Relaxed structures from a DFT study of these cases:
- a 2-atom Mo cluster on monolayer 1T-PtSe2
- a single Mo adatom on monolayer 1T-PtSe2
- a 3-atom Mo cluster on monolayer 1T-PtSe2
- a 4-atom Mo cluster on monolayer 1T-PtSe2
- a 5-atom Mo cluster on monolayer 1T-PtSe2
- a 6-atom Mo cluster on monolayer 1T-PtSe2

They can include metastable forms and reference structures, such as a clean host or a free molecule. Learned potentials proposed many of the starting structures, and made any amorphous part.

A slab (Mo3Pt16Se32, net moment 2 μB), relaxed in r2SCAN+rVV10:
51
Lattice="14.7368 0 0 7.3684 12.7624 0 0 0 21.2" pbc="T T F"
Se 13.178 11.538 1.729
Se 14.761 8.468 1.939
Se 18.469 8.501 1.942
Se 16.66 11.662 1.882
Se 7.362 2.134 1.96
Se 11.057 2.145 2.001
Se 5.524 5.299 2.019
Se 9.205 5.33 2
Se 12.889 5.313 2.018
Se 16.593 5.284 2.022
Se 7.393 8.517 2.019
Se 11.043 8.529 1.992
Se 20.291 11.696 1.986
Se 3.604 2.123 2.075
Se 14.721 2.13 2.115
Se 9.158 11.777 2.098
Pt 11.184 12.687 3.131
Pt 16.617 9.551 3.239
Pt 14.819 12.711 3.21
Pt 5.518 3.186 3.336
Pt 9.199 3.193 3.312
Pt 3.694 6.384 3.328
Pt 7.367 6.386 3.334
Pt 11.046 6.399 3.325
Pt 14.741 6.383 3.319
Pt 5.538 9.572 3.312
Pt 12.96 9.555 3.256
Pt 18.421 12.756 3.285
Pt 14.664 0.013 3.448
Pt 12.86 3.208 3.38
Pt 9.204 9.596 3.357
Pt 16.528 3.201 3.457
Se 5.593 0.988 4.58
Se 9.21 1.049 4.611
Se 12.899 7.458 4.644
Se 16.588 7.463 4.623
Se 14.797 10.617 4.556
Se 18.416 10.629 4.602
Se 11.124 10.658 4.601
Se 12.777 1.081 4.719
Se 3.692 4.215 4.73
Se 7.37 4.251 4.655
Se 11.008 4.279 4.664
Se 14.67 4.321 4.731
Se 5.523 7.456 4.653
Se 9.211 7.45 4.658
Se 7.352 10.617 4.704
Se 1.396 1.297 5.072
Mo 3.467 0.26 5.796
Mo 4.218 2.498 6.619
Mo 2.421 1.834 7.412

A slab (Mo3Pt16Se32), relaxed in r2SCAN+rVV10:
51
Lattice="14.7368 0 0 7.3684 12.7624 0 0 0 21.2" pbc="T T F"
Se 9.723 11.402 1.168
Se 16.547 5.46 1.834
Se 11.189 8.383 1.799
Se 18.287 8.468 1.837
Se 13.072 11.645 1.8
Se 3.577 2.173 1.89
Se 5.499 5.332 1.915
Se 7.275 8.576 1.888
Se 7.361 2.14 1.961
Se 12.881 5.245 2.021
Se 9.195 5.316 1.96
Se 14.777 8.486 1.972
Se 16.635 11.748 2.022
Se 14.718 2.021 2.134
Se 11.044 2.131 2.142
Se 20.348 11.767 2.136
Pt 8.16 12.306 2.708
Pt 9.242 9.639 2.936
Pt 11.007 12.701 2.94
Pt 5.465 3.197 3.219
Pt 16.551 3.236 3.236
Pt 7.332 6.429 3.219
Pt 18.395 6.396 3.234
Pt 12.934 9.549 3.191
Pt 20.211 9.572 3.238
Pt 7.347 0.014 3.283
Pt 9.152 3.224 3.346
Pt 11.03 6.393 3.28
Pt 14.731 6.381 3.273
Pt 16.579 9.578 3.274
Pt 11.027 0.039 3.468
Pt 12.847 3.195 3.467
Se 10.987 10.671 4.422
Se 5.326 1.014 4.455
Se 9.153 7.641 4.453
Mo 15.065 1.395 4.577
Se 3.641 4.259 4.554
Se 7.278 4.305 4.579
Se 16.576 7.447 4.587
Se 5.501 7.477 4.556
Se 12.874 7.464 4.598
Se 14.71 10.643 4.599
Mo 21.066 11.782 4.579
Se 9.086 1.115 4.717
Se 14.756 4.236 4.731
Se 10.946 4.337 4.715
Se 18.447 10.627 4.732
Mo 8.808 11.938 5.157
Se 12.667 1.195 5.267
Se 1.882 1.183 6.438
Se 7.294 10.544 6.437

A slab (Mo3Pt16Se32), relaxed in r2SCAN+rVV10:
51
Lattice="14.7368 0 0 7.3684 12.7624 0 0 0 21.2" pbc="T T F"
Se 16.241 11.504 1.745
Se 3.676 2.133 2.029
Se 7.374 2.112 1.979
Se 11.134 2.119 2.049
Se 5.525 5.317 1.982
Se 9.223 5.31 1.976
Se 12.895 5.301 2.006
Se 16.58 5.307 2.029
Se 7.368 8.523 1.976
Se 11.029 8.495 1.965
Se 14.723 8.48 1.976
Se 18.411 8.521 1.979
Se 9.197 11.708 2.007
Se 12.863 11.701 1.977
Se 20.296 11.773 2.049
Se 14.75 2.135 2.111
Pt 18.269 12.675 3.083
Pt 3.682 0 3.337
Pt 5.542 3.194 3.319
Pt 9.237 3.201 3.304
Pt 3.695 6.393 3.319
Pt 7.375 6.385 3.293
Pt 11.05 6.376 3.312
Pt 14.736 6.38 3.337
Pt 16.51 9.546 3.282
Pt 5.548 9.59 3.304
Pt 9.204 9.572 3.312
Pt 12.867 9.556 3.279
Pt 14.68 12.716 3.282
Pt 0.029 0.021 3.433
Pt 1.868 3.205 3.391
Pt 12.927 3.205 3.433
Se 9.209 1.063 4.602
Se 7.383 4.266 4.624
Se 9.207 7.443 4.633
Se 5.544 7.451 4.624
Se 12.88 7.45 4.634
Se 11.05 10.62 4.634
Se 14.694 10.611 4.616
Se 18.42 10.634 4.602
Se 1.91 1.08 4.732
Se 5.532 1.074 4.665
Se 3.732 4.282 4.669
Se 11.038 4.268 4.671
Se 14.785 4.305 4.732
Se 16.591 7.444 4.665
Se 7.373 10.615 4.671
Se 13.202 1.241 4.997
Mo 11.191 0.08 5.85
Mo 12.673 0.935 7.583
Mo 18.326 12.707 8.185

A slab (Mo3Pt16Se32, net moment 1.5 μB), relaxed in PBEsol:
51
Lattice="14.8016 0 0 7.4008 12.8186 0 0 0 21.2933" pbc="T T F"
Se 13.242 11.592 1.79
Se 16.726 11.712 1.948
Se 7.399 2.135 2.01
Se 9.244 5.351 2.049
Se 14.832 8.508 1.992
Se 18.55 8.538 2.007
Se 11.095 8.568 2.044
Se 20.37 11.742 2.038
Se 3.619 2.15 2.071
Se 14.78 2.139 2.144
Se 11.1 2.152 2.052
Se 5.548 5.336 2.057
Se 12.946 5.339 2.064
Se 16.666 5.322 2.06
Se 7.426 8.558 2.074
Se 9.174 11.819 2.12
Pt 11.242 12.735 3.058
Pt 5.532 3.201 3.332
Pt 9.237 3.206 3.336
Pt 11.094 6.427 3.343
Pt 14.807 6.408 3.34
Pt 5.564 9.614 3.341
Pt 13.019 9.599 3.286
Pt 16.689 9.593 3.27
Pt 14.883 12.766 3.253
Pt 18.502 12.813 3.313
Pt 12.918 3.222 3.392
Pt 16.603 3.22 3.446
Pt 3.71 6.405 3.354
Pt 7.399 6.414 3.353
Pt 9.243 9.642 3.376
Pt 14.73 0.016 3.464
Se 5.576 0.991 4.544
Se 9.253 1.058 4.614
Se 7.389 4.265 4.635
Se 5.548 7.484 4.647
Se 9.252 7.485 4.648
Se 12.956 7.487 4.634
Se 16.661 7.49 4.618
Se 11.176 10.737 4.565
Se 14.862 10.659 4.565
Se 18.499 10.677 4.603
Se 12.842 1.093 4.71
Se 3.705 4.212 4.707
Se 11.059 4.298 4.652
Se 14.738 4.328 4.712
Se 7.389 10.671 4.693
Se 1.465 1.288 5.01
Mo 3.51 0.227 5.766
Mo 4.217 2.437 6.544
Mo 2.426 1.725 7.367

A slab (Mo3Pt16Se32, net moment 1.4 μB), relaxed in rev-vdW-DF2:
51
Lattice="14.8747 0 0 7.4374 12.8819 0 0 0 21.3984" pbc="T T F"
Se 13.304 11.646 1.767
Se 16.811 11.769 1.921
Se 7.431 2.15 1.992
Se 11.155 2.164 2.032
Se 16.749 5.345 2.046
Se 5.577 5.358 2.043
Se 9.291 5.378 2.032
Se 13.008 5.366 2.048
Se 14.904 8.548 1.972
Se 11.15 8.612 2.027
Se 18.642 8.582 1.984
Se 20.465 11.796 2.011
Se 3.636 2.15 2.084
Se 14.856 2.157 2.132
Se 7.464 8.6 2.057
Se 9.237 11.88 2.115
Pt 11.294 12.801 3.121
Pt 9.282 3.222 3.348
Pt 13.085 9.647 3.296
Pt 16.772 9.64 3.279
Pt 14.956 12.826 3.254
Pt 18.591 12.875 3.32
Pt 5.561 3.218 3.356
Pt 12.98 3.239 3.407
Pt 3.729 6.436 3.366
Pt 7.437 6.446 3.367
Pt 14.879 6.441 3.354
Pt 11.148 6.46 3.359
Pt 5.591 9.661 3.352
Pt 9.29 9.69 3.393
Pt 14.802 0.015 3.468
Pt 16.682 3.239 3.473
Se 5.626 1.004 4.614
Se 14.938 10.712 4.604
Se 18.59 10.73 4.643
Se 11.238 10.77 4.638
Se 9.295 1.059 4.652
Se 12.902 1.093 4.748
Se 7.431 4.29 4.684
Se 11.112 4.319 4.697
Se 5.575 7.52 4.691
Se 9.297 7.522 4.695
Se 13.021 7.527 4.68
Se 16.744 7.528 4.661
Se 7.422 10.726 4.736
Se 3.725 4.233 4.77
Se 14.805 4.359 4.763
Se 1.446 1.298 5.07
Mo 3.509 0.242 5.831
Mo 4.208 2.436 6.66
Mo 2.4 1.715 7.466

A slab (Mo3Pt16Se32), relaxed in PBEsol:
51
Lattice="14.8016 0 0 7.4008 12.8186 0 0 0 21.2933" pbc="T T F"
Se 16.327 11.563 1.823
Se 7.402 2.115 2.03
Se 5.545 5.338 2.026
Se 9.264 5.339 2.014
Se 11.084 8.536 2.01
Se 14.79 8.522 2.036
Se 7.405 8.558 2.014
Se 18.484 8.557 2.03
Se 12.926 11.752 2.036
Se 3.691 2.142 2.076
Se 11.188 2.146 2.068
Se 12.954 5.323 2.053
Se 16.651 5.33 2.076
Se 9.237 11.762 2.053
Se 20.404 11.821 2.068
Se 14.813 2.143 2.154
Pt 18.356 12.734 3.054
Pt 5.564 3.207 3.337
Pt 9.279 3.217 3.31
Pt 3.709 6.42 3.337
Pt 7.407 6.413 3.301
Pt 11.099 6.406 3.323
Pt 5.575 9.632 3.31
Pt 9.247 9.614 3.322
Pt 12.926 9.599 3.304
Pt 16.589 9.588 3.328
Pt 14.748 12.777 3.328
Pt 0.027 0.018 3.446
Pt 3.694 0 3.356
Pt 1.873 3.218 3.408
Pt 12.98 3.219 3.445
Pt 14.798 6.404 3.356
Se 9.271 1.061 4.557
Se 7.418 4.286 4.605
Se 11.084 4.287 4.648
Se 5.57 7.486 4.605
Se 9.246 7.475 4.612
Se 12.935 7.479 4.624
Se 7.404 10.66 4.648
Se 11.094 10.667 4.624
Se 14.758 10.657 4.626
Se 18.506 10.704 4.557
Se 1.909 1.087 4.722
Se 5.546 1.083 4.661
Se 3.745 4.299 4.655
Se 14.848 4.315 4.722
Se 16.663 7.466 4.661
Se 13.22 1.223 4.971
Mo 11.215 0.066 5.817
Mo 12.7 0.923 7.548
Mo 18.382 12.75 8.135

A slab (Mo3Pt16Se32), relaxed in rev-vdW-DF2:
51
Lattice="14.8747 0 0 7.4374 12.8819 0 0 0 21.3984" pbc="T T F"
Se 16.4 11.616 1.787
Se 7.443 2.13 2.013
Se 5.575 5.366 2.012
Se 9.31 5.363 2
Se 13.017 5.352 2.033
Se 7.44 8.602 2
Se 11.136 8.576 1.991
Se 14.862 8.563 2.01
Se 18.581 8.601 2.013
Se 9.285 11.818 2.033
Se 12.988 11.809 2.01
Se 11.236 2.141 2.071
Se 3.71 2.154 2.06
Se 14.886 2.154 2.139
Se 16.735 5.357 2.06
Se 20.488 11.881 2.071
Pt 18.439 12.793 3.103
Pt 9.324 3.232 3.334
Pt 7.444 6.445 3.32
Pt 11.154 6.437 3.338
Pt 12.99 9.646 3.312
Pt 16.667 9.637 3.325
Pt 5.602 9.679 3.334
Pt 9.292 9.662 3.338
Pt 14.82 12.836 3.325
Pt 3.716 0 3.367
Pt 1.883 3.234 3.423
Pt 5.593 3.223 3.353
Pt 14.873 6.439 3.367
Pt 3.729 6.452 3.353
Pt 0.027 0.018 3.461
Pt 13.045 3.235 3.461
Se 9.298 1.076 4.641
Se 18.596 10.735 4.641
Se 5.582 1.084 4.702
Se 3.765 4.321 4.702
Se 7.454 4.308 4.656
Se 11.141 4.311 4.699
Se 5.599 7.521 4.656
Se 9.294 7.513 4.662
Se 13 7.519 4.666
Se 16.745 7.512 4.702
Se 7.445 10.714 4.699
Se 11.152 10.719 4.666
Se 14.831 10.71 4.66
Se 1.923 1.089 4.763
Se 14.92 4.341 4.763
Se 13.305 1.24 5.028
Mo 11.283 0.073 5.872
Mo 12.763 0.928 7.632
Mo 18.469 12.811 8.209

A slab (Mo4Pt16Se32), relaxed in r2SCAN+rVV10:
52
Lattice="14.7368 0 0 7.3684 12.7624 0 0 0 21.2" pbc="T T F"
Se 5.212 5.146 1.749
Se 3.648 2.11 1.941
Se 13.016 5.196 1.935
Se 11.101 8.552 1.851
Se 9.159 11.861 1.941
Se 7.406 2.138 2.02
Se 9.188 5.313 1.978
Se 16.545 5.288 1.963
Se 7.357 8.517 1.988
Se 14.772 8.502 1.992
Se 18.44 8.535 2.038
Se 12.917 11.723 1.975
Se 14.718 2.016 2.066
Se 11.046 2.154 2.139
Se 16.617 11.718 2.056
Se 20.281 11.694 2.147
Pt 7.24 6.33 3.14
Pt 11.127 6.343 3.165
Pt 9.241 9.648 3.192
Pt 3.686 0.025 3.298
Pt 7.377 0.014 3.344
Pt 5.471 3.168 3.266
Pt 16.558 3.164 3.298
Pt 18.364 6.341 3.284
Pt 14.763 6.356 3.32
Pt 12.912 9.592 3.274
Pt 11.061 0.01 3.438
Pt 9.184 3.223 3.404
Pt 12.904 3.19 3.432
Pt 5.539 9.552 3.412
Pt 16.59 9.574 3.359
Pt 7.382 12.751 3.462
Se 9.606 7.634 4.548
Se 3.653 4.23 4.595
Se 7.275 4.292 4.603
Se 5.483 7.366 4.616
Se 12.867 7.479 4.617
Se 11.068 10.64 4.603
Se 1.889 1.078 4.683
Se 5.525 1.07 4.654
Se 9.187 1.077 4.725
Se 14.771 4.252 4.676
Se 16.576 7.441 4.677
Se 14.725 10.637 4.655
Se 18.413 10.62 4.738
Se 12.89 1.066 4.809
Se 10.949 4.411 4.786
Se 7.458 10.496 4.775
Mo 7.741 6.731 5.824
Mo 10.912 7.893 6.623
Mo 9.956 5.943 6.793
Mo 8.456 8.604 6.822

A slab (Mo4Pt16Se32), relaxed in r2SCAN+rVV10:
52
Lattice="14.7368 0 0 7.3684 12.7624 0 0 0 21.2" pbc="T T F"
Se 15.028 1.969 1.734
Se 3.709 2.126 1.941
Se 9.305 11.635 1.853
Se 20.238 11.693 1.942
Se 7.415 2.134 2.027
Se 5.519 5.322 2.012
Se 16.557 5.313 2.004
Se 7.359 8.488 1.984
Se 11.084 8.492 1.972
Se 14.74 8.485 2.016
Se 18.402 8.501 1.99
Se 12.941 11.671 1.953
Se 16.583 11.71 2.014
Se 11.046 2.221 2.129
Se 9.183 5.326 2.107
Se 12.811 5.306 2.14
Pt 7.456 12.693 3.176
Pt 11.088 12.738 3.236
Pt 11.065 0.001 3.338
Pt 1.895 3.141 3.275
Pt 13.031 3.128 3.267
Pt 5.52 3.184 3.315
Pt 18.401 6.379 3.327
Pt 9.222 9.569 3.267
Pt 12.905 9.567 3.314
Pt 16.576 9.572 3.328
Pt 20.253 9.575 3.294
Pt 14.744 12.757 3.339
Pt 7.327 6.402 3.373
Pt 10.989 6.444 3.441
Pt 14.719 6.389 3.365
Pt 9.153 3.228 3.462
Se 1.875 1.002 4.549
Se 13.019 0.997 4.503
Se 5.512 1.051 4.627
Se 14.798 4.235 4.65
Se 7.381 10.633 4.591
Se 11.05 10.641 4.594
Se 18.431 10.631 4.642
Se 9.234 1.068 4.737
Se 3.684 4.247 4.652
Se 7.259 4.283 4.731
Se 5.481 7.476 4.658
Se 9.126 7.54 4.71
Se 12.891 7.471 4.7
Se 16.583 7.454 4.664
Se 14.734 10.633 4.658
Se 10.568 4.54 5.025
Mo 12.675 3.508 5.979
Mo 12.796 1.567 6.967
Mo 10.449 1.828 7.047
Mo 10.669 3.916 7.503

A slab (Mo4Pt16Se32), relaxed in r2SCAN+rVV10:
52
Lattice="14.7368 0 0 7.3684 12.7624 0 0 0 21.2" pbc="T T F"
Se 13.158 5.16 1.738
Se 3.731 2.086 1.948
Se 14.827 2.063 1.85
Se 16.609 5.305 1.915
Se 7.386 2.145 2.023
Se 11.025 2.127 1.951
Se 5.575 5.314 2.01
Se 14.716 8.508 1.992
Se 18.413 8.513 1.993
Se 9.246 11.69 1.975
Se 12.899 11.672 2.027
Se 16.561 11.696 1.987
Se 20.252 11.682 1.98
Se 7.343 8.506 2.104
Se 9.216 5.425 2.154
Se 10.973 8.501 2.152
Pt 12.976 3.122 3.182
Pt 1.88 3.161 3.225
Pt 0.009 -0.001 3.264
Pt 7.371 0.004 3.331
Pt 11.043 0.004 3.295
Pt 5.534 3.183 3.333
Pt 11.199 6.338 3.288
Pt 14.796 6.326 3.25
Pt 3.677 6.37 3.29
Pt 16.561 9.569 3.316
Pt 11.064 12.754 3.323
Pt 9.228 3.2 3.353
Pt 9.144 9.617 3.446
Pt 12.887 9.58 3.374
Pt 20.22 9.59 3.362
Pt 7.307 6.417 3.468
Se 11.177 4.218 4.535
Se 14.776 4.194 4.534
Se 1.838 1.07 4.593
Se 9.224 1.061 4.648
Se 12.909 1.06 4.591
Se 3.669 4.242 4.612
Se 16.582 7.43 4.63
Se 18.378 10.662 4.65
Se 5.527 1.062 4.663
Se 7.389 4.259 4.743
Se 12.996 7.423 4.654
Se 5.398 7.467 4.715
Se 14.752 10.646 4.664
Se 7.282 10.73 4.699
Se 11.047 10.652 4.709
Se 8.65 7.731 5.086
Mo 10.803 6.875 5.936
Mo 10.746 4.959 6.943
Mo 8.336 4.817 7.213
Mo 8.641 6.906 7.535

A slab (Mo4Pt16Se32), relaxed in r2SCAN+rVV10:
52
Lattice="14.7368 0 0 7.3684 12.7624 0 0 0 21.2" pbc="T T F"
Se 15.109 1.875 1.596
Se 16.983 5.122 1.596
Se 3.906 1.999 1.756
Se 7.483 2.104 1.964
Se 5.599 5.348 1.981
Se 18.388 8.513 2.011
Se 9.22 11.62 1.981
Se 12.971 11.611 1.964
Se 16.628 11.671 2.049
Se 20.243 11.725 2.012
Se 10.974 2.224 2.078
Se 12.688 5.437 2.061
Se 7.356 8.515 2.102
Se 14.614 8.528 2.078
Se 9.233 5.373 2.214
Se 11.015 8.461 2.213
Pt 2.076 3.056 3.007
Pt 12.981 3.193 3.009
Pt 14.778 6.305 3.009
Pt 0.059 0.008 3.248
Pt 5.595 3.157 3.214
Pt 3.707 6.326 3.248
Pt 11.115 12.72 3.214
Pt 14.772 12.742 3.309
Pt 11.045 0.046 3.36
Pt 7.323 6.407 3.447
Pt 9.166 9.598 3.447
Pt 16.535 9.555 3.36
Pt 20.219 9.597 3.356
Pt 9.155 3.212 3.478
Pt 12.849 9.609 3.478
Pt 10.956 6.437 3.665
Se 14.976 4.116 4.191
Se 1.93 1.06 4.502
Se 12.973 1.206 4.546
Se 3.731 4.18 4.502
Se 16.495 7.306 4.546
Se 5.542 1.054 4.561
Se 9.188 1.045 4.707
Se 7.243 4.252 4.735
Se 5.43 7.47 4.699
Se 7.298 10.707 4.699
Se 10.991 10.745 4.735
Se 14.742 10.664 4.707
Se 18.392 10.652 4.675
Se 9.043 7.541 4.899
Se 10.568 4.426 5.21
Se 12.503 7.779 5.21
Mo 12.922 3.802 5.651
Mo 14.22 6.052 5.65
Mo 11.991 5.84 6.937
Mo 13.657 4.878 7.851

A slab (Mo4Pt16Se32, net moment 2 μB), relaxed in r2SCAN+rVV10:
52
Lattice="14.7368 0 0 7.3684 12.7624 0 0 0 21.2" pbc="T T F"
Se 6.759 8.255 1.2
Se 10.496 8.294 1.422
Se 16.651 5.183 1.742
Se 5.342 5.13 1.766
Se 9.234 5.265 1.794
Se 18.299 8.53 1.849
Se 3.718 2.136 1.918
Se 20.303 11.778 1.909
Se 7.417 2.08 2.022
Se 14.749 2.127 1.964
Se 11.091 2.163 1.99
Se 12.959 5.451 2.004
Se 14.69 8.568 2.128
Se 9.32 11.674 2.094
Se 16.6 11.738 2.125
Se 12.914 11.594 2.247
Pt 7.224 6.349 2.804
Pt 8.49 8.821 2.753
Pt 12.195 9.148 2.879
Pt 5.51 9.523 3.013
Pt 18.389 6.345 3.107
Pt 11.034 6.538 3.126
Pt 0.035 0.016 3.304
Pt 11.133 0.052 3.332
Pt 1.864 3.188 3.25
Pt 5.549 3.183 3.267
Pt 9.262 3.259 3.278
Pt 12.934 3.269 3.276
Pt 14.827 6.392 3.29
Pt 3.722 0.067 3.383
Pt 16.674 9.623 3.419
Pt 7.452 0.021 3.498
Mo 9.999 10.404 4.2
Se 5.553 7.41 4.312
Se 3.698 4.288 4.528
Se 7.402 4.456 4.452
Se 11.108 4.461 4.542
Se 12.962 1.138 4.616
Se 14.793 4.307 4.584
Se 7.434 10.641 4.646
Se 18.651 10.635 4.599
Se 1.856 1.109 4.658
Se 9.347 1.187 4.715
Se 16.68 7.433 4.683
Mo 14.148 8.618 4.654
Mo 12.753 11.044 4.712
Se 5.589 1.043 4.844
Se 9.534 7.778 4.791
Se 15.201 10.773 5.309
Mo 11.778 8.744 5.444
Se 10.985 10.88 6.506
Se 13.423 7.475 6.696

A slab (Mo4Pt16Se32, net moment 6 μB), relaxed in r2SCAN+rVV10:
52
Lattice="14.7368 0 0 7.3684 12.7624 0 0 0 21.2" pbc="T T F"
Se 7.375 8.401 1.848
Se 9.292 11.746 1.847
Se 20.173 11.758 1.848
Se 14.739 2.35 1.889
Se 11.247 8.399 1.889
Se 18.235 8.401 1.898
Se 12.89 5.315 2.027
Se 16.576 5.329 2.023
Se 14.745 8.5 2.023
Se 3.698 2.122 2.069
Se 7.371 2.129 2.094
Se 11.044 2.126 2.081
Se 5.533 5.309 2.077
Se 9.206 5.311 2.081
Se 12.897 11.714 2.069
Se 16.575 11.709 2.077
Pt 14.728 0.109 3.072
Pt 9.301 9.51 3.072
Pt 20.183 9.525 3.066
Pt 14.733 6.379 3.339
Pt 7.368 -0.001 3.413
Pt 5.525 3.191 3.413
Pt 9.216 3.194 3.417
Pt 12.91 3.21 3.365
Pt 16.573 3.219 3.35
Pt 7.365 6.39 3.389
Pt 11.077 6.385 3.365
Pt 18.392 6.379 3.36
Pt 16.562 9.548 3.36
Pt 12.917 9.553 3.35
Pt 11.042 12.757 3.378
Pt 18.427 12.755 3.389
Se 7.368 10.635 4.22
Se 1.77 1.011 4.659
Se 12.953 1.014 4.685
Se 5.513 1.056 4.737
Se 9.22 1.059 4.744
Se 3.675 4.259 4.728
Se 7.37 4.265 4.744
Se 11.065 4.261 4.737
Se 14.74 4.268 4.678
Se 12.908 7.441 4.678
Se 16.563 7.435 4.681
Se 5.531 7.535 4.667
Se 9.197 7.519 4.685
Se 10.971 10.599 4.659
Se 14.736 10.625 4.727
Se 18.501 10.594 4.667
Mo 5.908 9.792 5.992
Mo 8.826 9.8 5.989
Mo 7.373 12.314 5.989
Mo 7.37 10.637 7.681

A slab (Mo4Pt16Se32, net moment 2 μB), relaxed in r2SCAN+rVV10:
52
Lattice="14.7368 0 0 7.3684 12.7624 0 0 0 21.2" pbc="T T F"
Se 19.942 11.503 1.709
Se 16.414 11.618 1.846
Se 10.989 2.104 1.888
Se 14.864 2.103 1.945
Se 12.875 5.468 1.911
Se 14.682 8.494 1.939
Se 7.375 2.162 2.041
Se 16.588 5.316 1.998
Se 18.411 8.478 1.97
Se 12.83 11.704 2.014
Se 3.744 2.113 2.125
Se 5.557 5.326 2.058
Se 9.24 5.33 2.067
Se 7.387 8.54 2.053
Se 11.014 8.486 2.065
Se 9.294 11.779 2.119
Pt 12.925 3.194 3.11
Pt 21.971 12.704 3.053
Pt 16.526 9.54 3.245
Pt 18.277 12.684 3.153
Pt 3.691 6.389 3.343
Pt 14.724 6.417 3.296
Pt 12.875 9.573 3.321
Pt 20.2 9.57 3.298
Pt 14.708 12.754 3.295
Pt 1.917 3.182 3.399
Pt 5.578 3.214 3.412
Pt 9.238 3.172 3.35
Pt 7.393 6.405 3.381
Pt 11.077 6.393 3.394
Pt 9.227 9.611 3.4
Pt 3.751 0.024 3.494
Se 12.736 0.846 4.49
Se 9.203 1.021 4.61
Se 14.715 4.215 4.557
Se 16.569 7.45 4.64
Se 14.73 10.628 4.603
Se 18.333 10.622 4.56
Se 7.318 10.742 4.623
Se 11.175 4.172 4.674
Se 3.74 4.312 4.736
Se 7.433 4.279 4.717
Se 5.527 7.467 4.686
Se 9.222 7.455 4.731
Se 12.927 7.466 4.676
Se 11.081 10.622 4.739
Se 5.642 1.097 4.764
Se 2.255 1.314 5.131
Mo 14.784 0.418 5.782
Mo 13.247 2.763 5.967
Mo 15.478 2.479 7.059
Mo 13.844 1.36 7.916

A slab (Mo4Pt16Se32, net moment 5 μB), relaxed in r2SCAN+rVV10:
52
Lattice="14.7368 0 0 7.3684 12.7624 0 0 0 21.2" pbc="T T F"
Se 7.37 8.402 1.837
Se 9.301 11.751 1.835
Se 20.172 11.754 1.837
Se 14.737 2.336 1.912
Se 11.233 8.404 1.912
Se 18.241 8.405 1.913
Se 12.895 5.318 2.018
Se 16.579 5.319 2.018
Se 14.738 8.508 2.018
Se 3.694 2.141 2.071
Se 7.37 2.128 2.105
Se 11.043 2.142 2.074
Se 5.52 5.303 2.073
Se 9.218 5.302 2.074
Se 12.911 11.7 2.071
Se 16.563 11.701 2.073
Pt 14.735 0.091 3.064
Pt 9.288 9.525 3.064
Pt 20.187 9.528 3.063
Pt 14.737 6.381 3.338
Pt 5.524 3.192 3.42
Pt 9.214 3.192 3.424
Pt 12.906 3.22 3.367
Pt 16.569 3.222 3.366
Pt 7.369 6.391 3.371
Pt 11.084 6.377 3.367
Pt 18.389 6.375 3.366
Pt 12.916 9.547 3.366
Pt 16.558 9.547 3.366
Pt 11.043 12.757 3.368
Pt 14.737 12.76 3.42
Pt 18.429 12.758 3.371
Se 7.367 10.635 4.223
Se 1.762 1.011 4.659
Se 12.971 1.013 4.665
Se 5.505 1.052 4.738
Se 9.23 1.051 4.741
Se 3.673 4.26 4.734
Se 7.367 4.277 4.741
Se 11.065 4.261 4.736
Se 14.737 4.271 4.69
Se 12.909 7.436 4.69
Se 16.564 7.436 4.69
Se 5.532 7.539 4.662
Se 9.205 7.536 4.665
Se 10.967 10.593 4.659
Se 14.737 10.623 4.734
Se 18.505 10.593 4.662
Mo 5.91 9.793 5.99
Mo 8.823 9.796 5.989
Mo 7.369 12.314 5.989
Mo 7.369 10.637 7.683

A slab (Mo4Pt16Se32), relaxed in PBEsol:
52
Lattice="14.8016 0 0 7.4008 12.8186 0 0 0 21.2933" pbc="T T F"
Se 15.076 1.985 1.803
Se 9.357 11.691 1.886
Se 3.712 2.141 1.999
Se 7.389 8.525 2.018
Se 11.139 8.54 2.004
Se 18.478 8.533 2.037
Se 13.001 11.725 1.998
Se 20.326 11.741 1.986
Se 7.45 2.142 2.076
Se 5.537 5.343 2.056
Se 9.223 5.349 2.13
Se 16.624 5.329 2.069
Se 14.807 8.519 2.068
Se 16.654 11.761 2.067
Se 11.091 2.222 2.158
Se 12.872 5.335 2.176
Pt 13.101 3.133 3.245
Pt 7.49 12.737 3.189
Pt 1.892 3.155 3.32
Pt 5.546 3.198 3.331
Pt 18.48 6.404 3.349
Pt 9.264 9.612 3.269
Pt 12.964 9.614 3.329
Pt 16.649 9.612 3.349
Pt 20.342 9.613 3.304
Pt 11.139 12.796 3.253
Pt 7.415 0 3.367
Pt 11.115 0.001 3.355
Pt 7.361 6.428 3.377
Pt 14.781 6.417 3.393
Pt 11.038 6.482 3.438
Pt 9.198 3.236 3.469
Se 1.882 0.994 4.544
Se 13.075 1.008 4.485
Se 5.537 1.057 4.617
Se 3.704 4.264 4.648
Se 5.511 7.505 4.64
Se 7.417 10.671 4.568
Se 11.097 10.687 4.573
Se 14.8 10.681 4.649
Se 18.516 10.677 4.628
Se 9.293 1.084 4.74
Se 7.3 4.306 4.713
Se 14.839 4.255 4.656
Se 12.939 7.506 4.682
Se 16.655 7.485 4.659
Se 9.164 7.571 4.683
Se 10.617 4.573 4.979
Mo 12.697 3.528 5.932
Mo 12.78 1.586 6.912
Mo 10.488 1.948 7.023
Mo 10.759 4.036 7.419
